Relaxed structures: amorphous Y51Si49 oxide

A learned potential made each cell by melting and quenching, and DFT then relaxed it at 0 K.

A cell of the glass, with its volume free (O63Si18Y18), relaxed in r2SCAN+rVV10:
99
Lattice="10.937 0 0 0 10.937 0 0 0 10.937" pbc="T T T"
O 1.667 5.877 0.072
O 3.868 7.402 0.115
Si 6.007 3.609 0.235
O 10.475 0.58 0.287
Y 2.56 3.966 0.325
O 6.606 7.625 0.605
O 5.486 2.156 0.762
Y 8.185 6.279 1.022
O 3.734 10.796 1.006
O 10.261 7.1 1.062
O 1.574 8.392 1.057
O 8.611 9.803 1.108
Y 1.527 10.712 1.18
O 6.442 4.7 1.322
Y 4.995 8.86 1.253
Y 9.87 2.313 2.043
O 0.931 3.626 2.07
Si 0.427 7.687 2.093
O 6.241 10.546 2.059
O 3.42 3.246 2.347
Si 7.816 10.478 2.379
Y 4.735 1.155 2.577
O 0.468 0.942 2.662
O 8.41 0.972 2.699
O 8.832 4.303 2.684
O 1.245 6.499 2.86
O 7.665 6.759 3.116
Si 2.063 3.479 3.207
O 0.038 8.782 3.205
O 4.475 8.546 3.394
Y 6.536 4.667 3.504
O 2.52 10.793 3.546
O 7.962 9.477 3.725
O 6.056 2.57 3.807
Si 1.248 0.755 4.049
O 4.934 5.891 4.046
Si 7.79 7.897 4.188
O 1.938 2.245 4.313
Si 9.348 4.27 4.25
O 9.891 2.758 4.429
O 2.108 4.649 4.386
Si 1.055 5.925 4.355
Si 4.847 7.399 4.493
O 10.495 5.357 4.568
O 5.292 0.353 4.739
O 6.368 7.958 5.066
O 0.274 0.217 5.205
Si 5.996 1.783 5.232
O 8.099 4.671 5.236
Y 3.632 9.882 5.233
O 8.878 7.732 5.359
O 1.221 7.007 5.52
Y 10.837 8.868 5.466
O 3.847 7.734 5.698
O 7.42 1.259 5.834
Y 7.032 10.013 6.106
O 5.053 2.674 6.204
Y 9.663 1.587 6.342
O 2.739 0.723 6.42
Y 2.751 3.042 6.355
O 1.746 9.35 6.803
O 0.504 3.093 6.923
O 9.27 10.229 6.874
Y 8.424 6.132 7.056
O 5.103 9.996 7.063
O 3.577 4.871 7.168
Y 2.623 6.861 7.376
Si 2.065 10.743 7.565
O 10.101 7.866 7.726
O 6.544 5.703 7.929
O 7.573 8.621 7.894
Y 5.302 3.997 8.044
Si 0.202 4.129 8.13
Si 9.122 9.117 8.085
O 8.741 2.136 8.217
O 9.699 4.821 8.209
O 1.15 5.423 8.261
O 0.948 0.654 8.444
O 4.373 7.836 8.377
Si 4.538 9.416 8.466
O 2.976 2.409 8.611
O 3.181 10.366 8.748
O 6.07 1.825 8.8
Si 1.573 1.923 9.299
Si 7.609 2.011 9.325
Y 6.391 7.377 9.431
O 1.675 7.872 9.41
O 0.578 3.213 9.523
Y 10.66 6.677 9.607
O 9.485 9.655 9.567
O 8.483 6.632 9.8
O 5.415 9.776 9.785
Y 4.468 0.938 10.085
O 7.389 3.387 10.265
O 4.712 4.131 10.287
O 7.975 0.794 10.364
O 2.139 1.61 10.802
Si 2.311 7.369 10.808
Si 9.159 10.699 10.787

A cell of the glass, with its volume free (O61Si17Y18), relaxed in r2SCAN+rVV10:
96
Lattice="10.8041 0 0 0 10.8041 0 0 0 10.8041" pbc="T T T"
O 6.952 3.431 0.006
Si 1.615 9.283 0.098
O 6.314 0.794 0.318
Si 10.515 7.135 0.494
Y 5.122 9.8 0.566
Y 4.596 6.371 0.714
O 8.944 10.193 0.729
Y 1.273 1.657 1.014
O 9.536 1.954 1.006
Y 5.078 2.395 1.034
O 3.714 4.301 1.039
O 1.105 4.01 1.123
O 0.643 8.375 1.052
O 2.818 9.61 1.112
Y 9.438 4.308 1.438
Si 9.437 0.482 1.813
Si 2.383 4.785 1.886
O 2.496 6.412 1.876
O 9.91 6.509 1.85
O 5.199 8.097 2.069
O 3.035 1.769 2.199
O 4.982 0.262 2.461
O 0.094 0.353 2.501
O 6.115 2.935 2.799
O 8.418 0.477 3.043
O 7.939 4.961 3.044
Y 2.021 8.494 3.008
Si 3.662 0.755 3.302
O 2.412 4.32 3.436
O 10.531 4.447 3.585
Si 5.179 8.066 3.675
Si 7.057 3.811 3.76
O 5.726 6.547 4.021
O 2.735 10.412 3.951
Y 6.55 0.742 4.071
Y 9.607 6.443 4.146
Si 1.078 4.003 4.323
O 3.664 7.96 4.298
O 7.971 2.71 4.495
O 5.795 9.325 4.502
O 4.358 1.519 4.591
O 1.196 2.414 4.63
O 0.542 8.021 4.641
Y 9.91 1.263 4.675
O 6.113 4.276 5.094
O 8.183 7.826 5.291
Si 5.376 5.708 5.356
O 1.31 4.94 5.66
O 10.295 10.221 5.718
O 3.84 5.638 5.778
O 7.855 0.655 5.882
Y 3.955 9.381 6.009
Y 2.889 2.256 6.066
Si 0.472 8.94 6.053
O 9.91 2.871 6.198
O 8.891 5.533 6.168
Si 7.852 6.73 6.441
O 6.218 6.438 6.558
O 1.863 9.562 6.634
Si 2.52 5.336 6.703
Y 7.75 2.814 6.799
Y 8.433 9.635 6.867
O 3.985 0.658 7.133
O 10.434 8.114 7.162
O 1.13 1.748 7.449
O 2.962 3.968 7.475
O 5.961 9.759 7.517
Si 10.61 2.711 7.645
O 3.98 7.872 7.659
O 1.927 6.438 7.75
O 8.061 7.403 7.91
Si 5.29 0.324 8.158
O 6.371 1.518 8.252
O 0.207 4.142 8.322
O 7.334 4.332 8.278
Y 10.113 6.257 8.39
O 9.368 2.097 8.48
Y 2.21 0.308 8.698
Y 5.976 7.681 8.693
Si 3.064 7.399 8.939
O 8.611 10.175 9.005
O 1.949 8.553 9.464
O 4.353 10.791 9.457
Y 1.99 4.279 9.623
O 3.333 5.961 9.698
Si 7.31 4.71 9.837
Y 7.944 1.473 9.997
O 2.373 2.147 10.009
O 6.25 5.917 10.128
O 4.322 8.043 10.118
O 8.838 5.136 10.283
O 0.504 6.165 10.293
O 9.474 7.915 10.279
Si 8.479 9.223 10.297
O 6.948 8.757 10.446
O 0.914 10.659 10.439

A cell of the glass, with its volume free (O61Si17Y18), relaxed in r2SCAN+rVV10:
96
Lattice="10.8908 0 0 0 10.8908 0 0 0 10.8908" pbc="T T T"
Y 7.947 10.419 0.028
O 1.643 10.53 0.054
O 0.922 2.785 0.495
Si 4.888 1.262 0.58
Y 7.328 3.192 1.07
O 6.125 8.387 1.218
O 3.469 9.025 1.199
Si 2.563 10.389 1.317
O 3.25 4.065 1.373
O 4.409 6.553 1.41
O 9.498 2.51 1.505
Si 0.696 6.156 1.484
O 3.564 0.85 1.58
O 6.053 1.363 1.826
Si 0.077 3.204 1.799
O 10.856 7.548 1.811
Si 4.65 8.137 1.871
O 10.805 4.796 1.994
O 8.457 10.39 2.136
O 6.883 4.917 2.211
Si 3.506 5.389 2.202
O 2.051 6.206 2.506
O 1.812 10.365 2.762
O 0.599 2.394 3.107
Y 7.142 9.006 3.213
Y 9.578 0.969 3.383
O 4.793 8.418 3.438
Si 6.126 1.41 3.459
Y 0.929 8.384 3.482
O 7.533 2.223 3.619
Y 2.534 1.508 3.694
Si 7.189 5.356 3.703
O 3.955 5.247 3.781
O 6.938 6.922 3.912
O 4.718 2.03 3.989
O 6.255 10.842 4.126
O 8.751 4.969 4.161
O 0.139 6.416 4.322
O 10.49 9.914 4.532
O 6.383 4.59 4.911
Y 1.95 5.263 4.938
O 2.573 7.555 5.086
Si 9.874 5.693 5.15
Y 5.005 7.028 5.218
O 1.545 0.565 5.414
O 9.666 1.766 5.367
O 2.423 3.138 5.355
O 7.626 9.028 5.388
Y 8.156 3.224 5.678
Y 4.697 3.444 5.683
Si 0.369 10.409 5.878
O 10.436 4.389 5.974
O 9.11 6.823 5.994
Y 6.438 10.638 6.332
O 6.415 2.005 6.396
Si 7.886 7.789 6.423
O 3.841 5.46 6.502
O 4.806 9.071 6.487
Y 0.629 2.32 6.597
Si 1.892 7.693 6.554
O 1.07 9.082 6.598
O 1.069 6.362 6.83
O 6.558 6.988 6.778
O 10.637 0.199 7.192
O 8.44 8.685 7.706
O 7.86 3.897 7.829
O 2.932 7.733 7.82
Si 4.098 8.844 7.914
O 4.516 3.51 7.993
Si 3.895 5.044 8.11
O 5.856 0.299 8.381
O 3.339 10.218 8.43
Y 6.32 2.473 8.732
O 2.408 4.722 8.711
O 8.946 6.306 8.683
O 1.081 1.983 8.752
Y 0.491 5.861 8.922
Si 8.487 4.768 9.041
Si 9.08 7.936 9.005
Y 0.803 10.158 9.004
O 4.784 5.941 9.082
O 10.685 8.091 9.11
O 5.069 8.831 9.247
O 9.943 4.143 9.401
Si 4.706 10.629 9.418
O 3.87 1.092 10.012
O 9.85 10.746 9.988
Y 10.172 1.992 10.075
O 7.893 1.812 10.204
Y 2.705 3.046 10.185
O 7.401 4.849 10.249
O 8.066 8.23 10.227
Y 6.161 6.872 10.389
O 5.325 2.756 10.881
O 1.187 5.961 10.885
O 5.595 10.74 10.87

A cell of the glass, with its volume free (O63Si18Y18), relaxed in r2SCAN+rVV10:
99
Lattice="10.8142 0 0 0 10.8142 0 0 0 10.8142" pbc="T T T"
O 2.436 5.528 0.097
O 9.369 6.662 0.233
Si 5.168 3.295 0.257
Si 3.932 5.991 0.4
Si 2.648 1.295 0.721
O 9.961 2.378 0.742
O 7.259 0.601 0.817
O 7.711 4.769 0.752
Si 0.478 3.323 0.892
O 0.283 8.401 0.959
O 1.573 0.045 1.114
O 1.794 2.534 1.492
Y 7.871 2.74 1.477
Si 1.367 9.382 1.643
O 8.713 9.363 1.722
O 5.559 3.303 1.832
O 2.775 8.611 1.85
Y 4.719 9.698 1.808
O 3.797 0.959 1.88
O 0.197 4.566 1.885
O 4.108 5.753 1.982
Si 7.787 10.6 2.129
O 5.555 7.779 2.222
Y 6.381 5.603 2.463
O 8.623 0.98 2.98
Y 9.776 7.732 2.966
O 6.517 10.278 3.043
O 0.677 9.559 3.146
O 7.92 6.822 3.24
O 1.184 6.55 3.286
Y 3.466 2.509 3.442
Si 0.692 5.02 3.396
O 7.745 3.925 3.475
Y 3.346 7.247 3.525
O 1.716 3.912 4.009
Y 6.507 8.317 4.111
O 1.942 1.081 4.18
O 10.068 5.221 4.214
O 4.315 9.071 4.33
Si 1.127 10.508 4.403
Si 9.198 1.199 4.479
O 5.294 6.327 4.456
O 9.747 2.748 4.596
Si 8.836 4.182 4.63
O 8.748 8.92 4.674
O 10.509 0.354 4.862
O 4.635 3.945 5.173
O 1.774 9.563 5.508
O 4.07 1.573 5.575
O 8.148 0.961 5.672
Si 4.75 5.502 5.736
O 3.171 6.08 5.826
Y 0.983 2.549 5.858
O 8.424 4.538 6.149
Si 8.258 8.952 6.21
Y 3.971 10.115 6.205
O 6.631 9.259 6.302
Si 4.85 2.751 6.401
O 0.744 7.171 6.454
O 0.882 4.621 6.579
O 6.398 2.571 6.703
Si 1.794 5.984 6.757
O 8.295 7.479 6.882
O 5.689 5.781 7.01
O 9.203 9.971 7.094
Si 8.843 0.795 7.157
O 10.233 1.652 7.208
Y 9.775 5.94 7.293
O 2.261 10.608 7.648
O 4.326 3.625 7.68
Y 0.67 9.133 7.746
O 2.014 2.336 7.832
Y 6.858 4.077 8.116
Y 6.324 7.715 8.14
O 4.312 8.685 8.058
O 4.434 0.931 8.243
O 2.153 5.979 8.333
Si 2.833 1.042 8.447
O 8.098 1.225 8.506
O 10.292 7.57 8.793
O 9.025 4.654 9.117
Y 2.764 4.055 9.156
Y 10.595 1.64 9.411
O 7.157 6.223 9.442
O 7.185 9.301 9.391
O 10.453 10.37 9.408
Y 6.229 0.434 9.523
O 2.082 8.521 9.561
Si 3.69 8.671 9.586
O 2.139 1.094 9.935
O 0.774 3.662 10.148
O 6.392 2.742 10.15
Si 8.371 5.597 10.33
Y 0.801 6.784 10.325
Y 9.132 8.908 10.29
O 4.338 7.327 10.358
O 4.365 9.928 10.414
O 4.843 4.805 10.459
O 3.792 2.508 10.746

A cell of the glass, with its volume free (O61Si17Y18), relaxed in r2SCAN+rVV10:
96
Lattice="10.7873 0 0 0 10.7873 0 0 0 10.7873" pbc="T T T"
O 2.842 1.461 0.07
Si 4.943 7.116 0.169
O 6.524 7.58 0.319
Si 9.547 0.039 0.623
O 4.828 3.012 0.64
O 8.806 6.617 0.996
O 0.71 6.104 1.087
O 8.419 1.056 1.157
Si 3.918 1.771 1.269
O 0.693 3.068 1.261
O 4.06 7.398 1.474
O 2.555 10.15 1.534
Si 7.482 7.384 1.593
O 5.099 0.736 1.715
Y 9.106 3.24 1.826
Y 1.915 8.115 1.758
Si 10.121 6.305 1.885
Y 1.167 0.991 2.05
O 10.261 10.123 1.963
Y 2.3 4.356 2.057
O 8.029 8.805 2.185
O 3.024 2.139 2.582
O 4.471 4.498 2.785
O 6.752 6.619 2.794
O 10.403 7.704 2.783
O 7.196 3.726 2.948
O 9.742 5.149 2.929
Si 9.433 9.084 2.937
O 2.273 6.228 3.14
O 10.156 2.158 3.416
Si 5.704 3.794 3.61
Y 4.493 6.603 3.669
O 1.978 8.904 3.872
Y 4.848 0.338 4.025
O 4.984 8.735 4.248
O 0.647 0.336 4.444
O 5.293 2.424 4.391
Y 7.955 5.647 4.449
O 9.291 9.539 4.416
Si 10.699 1.771 4.867
O 5.842 4.909 4.858
Y 1.119 6.841 4.871
Si 1.552 9.898 5.032
O 1.145 2.675 5.395
O 6.483 10.37 5.395
O 9.654 6.705 5.516
Si 5.962 8.805 5.548
O 3.282 6.706 5.553
O 7.121 7.636 5.664
O 2.793 10.762 5.698
O 8.499 4.069 5.907
O 0.898 4.997 5.925
O 9.578 1.644 6.053
O 0.804 8.902 6.079
Y 9.189 8.65 6.323
Y 5.308 3.485 6.722
Si 1.609 3.647 6.696
O 3.164 4.275 6.67
Si 8.508 2.674 6.751
O 4.465 1.33 6.915
O 7.033 2.094 6.906
Si 3.472 5.946 6.958
O 5.292 8.813 7.04
Si 2.97 0.803 7.175
Y 9.921 5.33 7.228
O 5.031 5.773 7.373
O 2.018 2.073 7.572
Y 6.184 0.103 7.656
O 2.506 6.624 8.046
O 10.102 9.985 8.048
O 9.07 3.174 8.228
O 0.912 4.116 8.161
O 7.76 8.997 8.157
O 10.563 7.088 8.294
Y 6.308 7.22 8.33
Y 1.183 8.759 8.303
O 2.671 10.468 8.313
O 7.93 5.469 8.683
O 4.973 3.399 8.918
Si 8.769 10.023 8.951
O 7.963 0.631 9.051
Si 8.594 4.214 9.498
O 5.32 0.218 9.642
Y 1.13 5.972 9.682
O 4.598 8.014 9.67
Y 1.066 2.602 9.86
O 10.075 4.505 10.132
Si 4.393 4.092 10.218
O 1.774 8.22 10.315
Y 3.559 9.999 10.332
O 2.76 4.342 10.485
O 5.068 5.552 10.514
O 9.072 9.576 10.493
O 7.758 3.45 10.641
Y 6.613 1.53 10.718
O 0.015 0.818 10.764

A cell of the glass, with its volume free (O61Si17Y18), relaxed in r2SCAN+rVV10:
96
Lattice="10.9722 0 0 0 10.9722 0 0 0 10.9722" pbc="T T T"
Y 2.889 4.692 0.197
Si 8.344 2.925 0.296
O 1.477 2.855 0.365
O 4.503 6.371 0.63
O 9.703 2.221 0.748
O 4.548 3.519 0.821
O 10.786 10.31 0.78
Y 1.327 8.295 0.871
Si 9.467 9.317 0.913
O 3.341 0 1.342
O 7.67 3.776 1.453
O 10.092 7.978 1.603
O 6.159 0.474 1.768
Y 5.957 4.965 1.755
O 8.191 9.913 1.806
Y 0.177 1.532 2.063
Y 4.397 1.904 2.195
O 2.11 5.027 2.235
O 7.313 6.864 2.284
O 2.4 8.108 2.599
Si 6.843 10.348 2.692
O 2.272 2.295 2.804
O 5.768 9.096 2.851
Si 1.676 3.766 3.186
O 0.07 3.473 3.294
Si 6.248 7.553 3.305
O 5.472 3.447 3.393
O 4.954 6.644 3.477
Y 9.191 7.268 3.54
Y 3.323 9.748 3.579
O 9.79 1.007 3.926
Y 2.829 6.437 4.102
O 7.441 10.706 4.114
O 4.497 0.621 4.195
O 9.775 9.311 4.491
O 2.343 4.247 4.573
O 0.48 6.738 4.643
O 7.225 7.79 4.597
Si 8.999 10.749 4.606
O 1.518 10.783 4.573
Si 6.103 3.512 4.865
O 7.459 2.662 5.125
Y 9.705 3.046 5.122
O 9.188 5.553 5.083
O 2.815 8.398 5.199
O 6.212 4.992 5.408
Si 4.532 1.139 5.708
Si 10.575 6.001 5.845
Y 0.776 8.797 5.753
Si 1.506 0.7 5.939
O 5.035 2.701 5.904
O 0.65 2.057 6.034
O 8.667 0.108 6.202
O 3.003 1.348 6.275
Y 6.852 6.65 6.411
O 0.237 4.658 6.514
O 3.339 5.582 6.5
Y 2.396 3.622 6.585
O 5.391 0.267 6.735
O 10.3 7.292 6.807
O 4.845 7.645 7.142
O 1.265 10.558 7.114
O 9.067 2.863 7.246
Y 7.116 2.028 7.358
O 7.575 8.695 7.358
Si 8.401 10.109 7.48
Si 3.65 6.648 7.637
O 2.162 7.297 8.04
Y 5.458 9.507 8.126
O 9.827 9.733 8.071
O 7.98 5.896 8.211
O 6.417 3.753 8.389
Y 10.424 3.737 8.542
O 7.387 10.937 8.461
Y 9.261 7.624 8.828
O 2.031 3.534 8.886
O 10.864 5.874 9.014
O 4.231 6.012 9.051
O 0.231 1.702 9.24
Si 7.336 4.757 9.197
Y 0.598 10.472 9.218
Si 1.103 6.909 9.25
O 0.28 8.269 9.633
O 2.613 0.975 9.836
O 5.785 8.113 9.806
Si 1.623 2.276 9.86
O 8.637 4.054 9.978
O 4.887 10.699 10.023
Si 5.25 6.664 10.215
O 2.448 9.515 10.306
O 6.532 5.596 10.356
O 7.431 1.853 10.463
O 8.686 9.138 10.481
O 1.855 6.551 10.62
Si 3.411 10.755 10.706
Y 7.015 10.825 10.727
